Relaxed structures from a DFT study of the etch step (*O)3Si(CF3) + HF(g) → (*O)2SiF(CF3) + *OH (HF breaking the Si-O back bond) on α-cristobalite SiO2(101) with 4.9 single silanols per nm²

They can include metastable forms, forms that only their symmetry keeps from distorting, and reference structures, such as a clean host or a free molecule. Many lattices were held, and may come from another functional. Learned potentials proposed many of the starting structures, and made any amorphous part.

A slab (1 C, 4 F, 16 H, 63 O and 32 Si atoms), relaxed in r2SCAN+rVV10 with the first 40 atoms held:
116
Lattice="12.8567 0 0 -2.0524 12.6918 0 0 0 22.5" pbc="T T F"
H 7.08 2.814 6
H 3.353 5.987 6
H -0.375 9.16 6
H 8.755 12.333 6
H 1.73 0.184 6.474
H 10.859 3.357 6.474
H 7.132 6.53 6.474
H 3.405 9.703 6.474
O 5.86 1.102 7.332
O 2.133 4.275 7.332
O 11.262 7.448 7.332
O 7.535 10.621 7.332
Si 6.589 2.542 7.355
Si 2.862 5.715 7.355
Si -0.866 8.888 7.355
Si 8.264 12.061 7.355
Si 2.254 0.294 7.843
O 9.266 0.518 7.774
Si 11.383 3.467 7.843
O 5.539 3.691 7.774
Si 7.656 6.64 7.843
O 1.812 6.864 7.774
Si 3.929 9.813 7.843
O 10.942 10.037 7.774
O 0 2.816 7.898
O 9.129 5.989 7.898
O 5.402 9.162 7.898
O 1.675 12.335 7.898
Si 5.232 0.017 8.345
O 2.383 1.84 8.29
Si 1.505 3.19 8.345
O 11.512 5.013 8.29
Si 10.634 6.363 8.345
O 7.785 8.186 8.29
Si 6.907 9.536 8.345
O 4.058 11.358 8.29
O 7.806 2.577 8.414
O 4.078 5.75 8.414
O 0.351 8.923 8.414
O 9.48 12.096 8.414
Si 10.778 11.238 8.848
Si 9.107 1.719 8.853
O 10.408 2.676 8.865
Si 5.379 4.892 8.853
O 6.68 5.847 8.865
Si 1.65 8.065 8.852
O 2.954 9.023 8.873
O -0.771 12.189 8.868
O 5.241 0.626 9.85
O 1.528 3.845 9.817
O 10.659 7.025 9.816
O 6.936 10.161 9.827
O 5.187 4.301 10.345
O 1.446 7.491 10.348
O 10.562 10.652 10.335
O 8.936 1.142 10.354
O 0.092 2.166 11.233
O 9.162 5.402 11.216
Si 6.232 9.863 11.247
Si 4.593 0.444 11.313
Si 0.855 3.595 11.256
Si 9.974 6.803 11.256
O 5.576 8.377 11.252
O 1.839 11.68 11.394
O 5.043 10.952 11.467
O 3.504 1.607 11.59
O -0.175 4.795 11.585
O 8.973 8.023 11.592
H 4.205 10.555 11.736
Si 9.452 1.407 11.864
Si 5.69 4.463 11.877
Si 1.947 7.662 11.878
Si 11.068 10.858 11.857
O -0.317 10.205 12.032
O 10.898 0.752 12.137
O 7.174 3.853 12.071
O 3.418 7.035 12.066
O 9.604 2.984 12.177
O -1.628 12.424 12.221
Si 8.7 4.316 12.333
O 5.793 6.005 12.317
O 2.071 9.229 12.286
Si 12.453 1.111 12.369
O 2.019 3.633 12.379
O 11.14 6.793 12.382
Si 4.964 7.386 12.389
O 7.394 10.01 12.366
Si 1.204 10.592 12.414
O 5.728 0.611 12.46
Si 3.319 2.744 12.742
Si -0.404 5.916 12.735
Si 8.714 9.146 12.737
O 4.65 3.656 12.816
O 0.886 6.894 12.83
O 10.007 10.122 12.833
O 8.395 0.705 12.867
Si 6.956 0.336 13.447
O -0.157 1.771 13.836
O 8.894 4.974 13.808
O 5.053 8.074 13.848
O 1.354 11.252 13.889
F 4.86 11.584 14.081
H 0.75 1.717 14.175
O 2.942 2.089 14.179
H 9.79 4.927 14.17
O -0.765 5.205 14.154
H 5.927 8.294 14.196
O 8.36 8.434 14.155
H 8.721 7.556 14.323
H -0.325 4.374 14.368
H 3.631 1.624 14.668
H 1.336 10.681 14.66
F 6.803 2.741 14.809
C 6.675 1.415 15.004
F 5.402 1.222 15.503
F 7.514 1.081 16.005
